Relaxed structures: Fm-3m VN(100) on I-42d AgInTe2(001)

5 cells of VN(100) on 1 of AgInTe2(001), with [031] along [100]; the film is strained by +0.2% and +0.2% in the plane and +0.1% along its normal. The learned potential PET-MAD placed the film on the substrate, for up to three pairs of terminations. DFT then relaxed up to 6 Å on each side of the interface, with the rest of the substrate held and the rest of the film rigid, and the same atoms of each slab alone.

The interface (7 Ag, 7 In, 30 N, 14 Te and 30 V atoms), relaxed in r2SCAN+rVV10:
88
Lattice="6.4964 0 0 0 6.4964 0 0 0 48" pbc="T T F"
Te 4.595 5.431 6.727
Ag 4.149 3.596 8.591
In 5.988 6.089 8.888
Te 1.646 4.731 10.032
Te 4.761 1.645 10.35
In 0.046 3.262 11.82
Ag 3.062 6.338 11.789
Te 1.624 1.596 13.385
Te 4.872 4.9 13.385
Ag 0 0 14.971
In 3.248 3.248 14.971
Te 4.9 1.624 16.557
Te 1.596 4.872 16.557
In 3.248 0 18.143
Ag 0 3.248 18.143
Te 1.624 1.652 19.73
Te 4.872 4.845 19.73
In 0 0 21.316
Ag 3.248 3.248 21.316
Te 4.845 1.624 22.902
Te 1.652 4.872 22.902
Ag 3.061 0.184 24.502
In 6.458 3.314 24.488
Te 4.533 4.712 25.949
Te 1.583 1.78 26.193
Ag 6.401 6.317 26.938
In 3.567 2.945 28.068
Te 1.698 5.113 28.627
N 4.48 0.517 30.731
N 1.839 1.823 30.788
N 5.716 3.199 30.769
V 3.943 2.397 30.928
V 1.111 3.658 31.001
N 3.147 4.395 31.045
V 2.48 6.448 31.016
V 6.363 1.261 31.091
V 5.033 5.178 31.102
N 0.514 5.763 31.147
V 4.343 0.516 32.826
V 1.86 1.827 32.861
N 3.79 2.477 32.941
V 5.762 3.093 32.854
V 3.193 4.516 32.945
N 6.359 1.148 33.002
N 1.225 3.734 33.005
N 5.08 5.067 33.048
N 2.432 6.384 33.023
V 0.479 5.559 33.056
N 4.495 0.576 34.982
N 1.889 1.766 35.011
N 5.64 3.197 34.995
N 3.049 4.332 35.045
V 6.455 1.364 35.083
V 3.801 2.4 35.104
V 1.06 3.634 35.125
V 4.883 5.176 35.117
N 0.522 5.715 35.095
V 2.611 6.285 35.112
V 4.408 0.521 37.072
N 6.357 1.171 37.072
V 1.81 1.82 37.072
N 3.759 2.47 37.072
V 5.707 3.119 37.072
N 1.16 3.769 37.072
V 3.109 4.419 37.072
N 5.058 5.068 37.072
V 0.51 5.718 37.072
N 2.459 6.368 37.072
N 4.412 0.524 39.105
N 1.813 1.824 39.105
N 5.711 3.123 39.105
N 3.113 4.422 39.105
N 0.514 5.722 39.105
V 6.36 1.176 39.213
V 3.761 2.475 39.213
V 1.163 3.774 39.213
V 5.061 5.074 39.213
V 2.462 6.373 39.213
V 4.409 0.522 41.014
V 1.81 1.821 41.014
V 5.708 3.121 41.014
V 3.11 4.42 41.014
V 0.511 5.719 41.014
N 6.362 1.17 41.26
N 3.764 2.47 41.26
N 1.165 3.769 41.26
N 5.063 5.068 41.26
N 2.464 6.367 41.26

The strained slab of Fm-3m VN(100) alone (30 N and 30 V atoms), relaxed in r2SCAN+rVV10:
60
Lattice="6.4964 0 0 0 6.4964 0 0 0 24" pbc="T T F"
N 4.292 0.547 6.739
N 1.64 1.794 6.741
N 3.012 4.42 6.818
N 0.425 5.676 6.766
N 5.567 3.112 6.874
V 6.218 1.06 7.01
V 2.4 6.392 7.04
V 3.521 2.468 7.066
V 1.065 3.744 7.053
V 4.939 5.117 7.065
V 4.339 0.431 8.838
V 1.723 1.865 8.848
V 5.675 3.142 8.847
V 0.286 5.732 8.845
N 6.253 1.186 8.921
V 2.951 4.317 8.936
N 2.319 6.354 8.935
N 3.697 2.404 8.981
N 1.039 3.802 8.995
N 4.883 5.003 9.006
N 4.337 0.418 10.959
N 1.599 1.856 10.958
N 5.508 3.033 10.98
N 2.967 4.388 11.028
N 0.442 5.783 10.959
V 2.427 0.006 11.065
V 6.166 1.185 11.09
V 3.538 2.284 11.07
V 0.893 3.848 11.099
V 5.125 4.937 11.081
V 4.288 0.487 13.032
N 6.237 1.137 13.032
V 1.689 1.786 13.032
N 3.638 2.436 13.032
V 5.587 3.086 13.032
N 1.04 3.735 13.032
V 2.989 4.385 13.032
N 4.937 5.034 13.032
V 0.39 5.684 13.032
N 2.339 6.334 13.032
N 4.292 0.491 15.065
N 1.693 1.79 15.065
N 5.591 3.089 15.065
N 2.992 4.388 15.065
N 0.394 5.688 15.065
V 6.239 1.142 15.174
V 3.641 2.441 15.174
V 1.042 3.74 15.174
V 4.94 5.04 15.174
V 2.342 6.339 15.174
V 4.288 0.488 16.975
V 1.69 1.787 16.975
V 5.588 3.087 16.975
V 2.989 4.386 16.975
V 0.391 5.685 16.975
N 6.242 1.136 17.22
N 3.643 2.436 17.22
N 1.045 3.735 17.22
N 4.943 5.034 17.22
N 2.344 6.333 17.22
